Relaxed crystal structures

CuTe2Br (P21/c), relaxed in r2SCAN+rVV10:
{"group": "P2_1/c", "cell": {"a": 8.346, "b": 5.025, "c": 12.309, "beta": 116.67}, "sites": [["Cu", "4e", 0.1814, 0.1488, 0.25], ["Te", "4e", 0.2727, 0.0055, 0.6396], ["Te", "4e", 0.418, 0.7008, 0.857], ["Br", "4e", 0.0907, 0.0987, 0.8841]]}

CuBr (P4/nmm), relaxed in r2SCAN+rVV10:
{"group": "P4/nmm", "origin": 1, "cell": {"a": 3.821, "c": 5.846}, "sites": [["Cu", "2a", 0, 0, 0], ["Br", "2c", 0, 0.5, 0.2744]]}

Ag2TeBr6 (R-3), relaxed in r2SCAN+rVV10:
{"group": "R-3", "cell": {"a": 7.002, "c": 18.441}, "sites": [["Te", "3a", 0, 0, 0], ["Ag", "6c", 0, 0, 0.3206], ["Br", "18f", 0.3099, -0.0165, 0.0857]]}

Ag2TeBr6 (P-31m), relaxed in r2SCAN+rVV10:
{"group": "P-31m", "cell": {"a": 6.992, "c": 6.286}, "sites": [["Ag", "2c", "1/3", "2/3", 0], ["Te", "1a", 0, 0, 0], ["Br", "6k", 0.3188, 0, 0.2521]]}

Ag2TeBr6 (C2/m), relaxed in r2SCAN+rVV10:
{"group": "C2/m", "cell": {"a": 7.008, "b": 12.113, "c": 6.645, "beta": 110.56}, "sites": [["Te", "2a", 0, 0, 0], ["Ag", "4g", 0, 0.3319, 0], ["Br", "4i", 0.7623, 0, 0.2484], ["Br", "8j", 0.2415, 0.1593, 0.2581]]}

CuTe2Cl (P21/c), relaxed in r2SCAN+rVV10:
{"group": "P2_1/c", "cell": {"a": 8.166, "b": 4.976, "c": 12.093, "beta": 117.48}, "sites": [["Cu", "4e", 0.1721, 0.1451, 0.2484], ["Te", "4e", 0.2653, 0.0094, 0.6352], ["Te", "4e", 0.4181, 0.706, 0.8591], ["Cl", "4e", 0.0886, 0.1038, 0.877]]}

Cu2TeBr6 (R-3), relaxed in r2SCAN+rVV10:
{"group": "R-3", "cell": {"a": 6.763, "c": 18.893}, "sites": [["Te", "3a", 0, 0, 0], ["Cu", "6c", 0, 0, 0.257], ["Br", "18f", 0.3252, -0.0154, 0.0841]]}

Cu2ZrBr6 (R-3), relaxed in r2SCAN+D4:
{"group": "R-3", "cell": {"a": 6.692, "c": 18.99}, "sites": [["Zr", "3a", 0, 0, 0], ["Cu", "6c", 0, 0, 0.2586], ["Br", "18f", 0.3117, -0.0145, 0.0822]]}

Cu2HfBr6 (R-3), relaxed in r2SCAN+rVV10:
{"group": "R-3", "cell": {"a": 6.644, "c": 18.694}, "sites": [["Hf", "3a", 0, 0, 0], ["Cu", "6c", 0, 0, 0.2595], ["Br", "18f", 0.3093, -0.018, 0.0825]]}

AgCuTeBr6 (R3), relaxed in r2SCAN+D4:
{"group": "R3", "cell": {"a": 6.922, "c": 19.049}, "sites": [["Te", "3a", 0, 0, 0], ["Cu", "3a", 0, 0, 0.2509], ["Ag", "3a", 0, 0, 0.6715], ["Br", "9b", 0.309, -0.0144, 0.078], ["Br", "9b", -0.3275, 0.0054, -0.0902]]}

LiCuTeBr6 (R3), relaxed in r2SCAN+D4:
{"group": "R3", "cell": {"a": 6.805, "c": 19.128}, "sites": [["Te", "3a", 0, 0, 0], ["Cu", "3a", 0, 0, 0.2509], ["Li", "3a", 0, 0, 0.6628], ["Br", "9b", 0.3279, 0.0073, 0.0756], ["Br", "9b", -0.3278, 0.0156, -0.0897]]}

Cu2PtBr6 (R-3), relaxed in r2SCAN+D4:
{"group": "R-3", "cell": {"a": 6.536, "c": 18.398}, "sites": [["Pt", "3a", 0, 0, 0], ["Cu", "6c", 0, 0, 0.2646], ["Br", "18f", 0.3028, -0.0166, 0.0797]]}
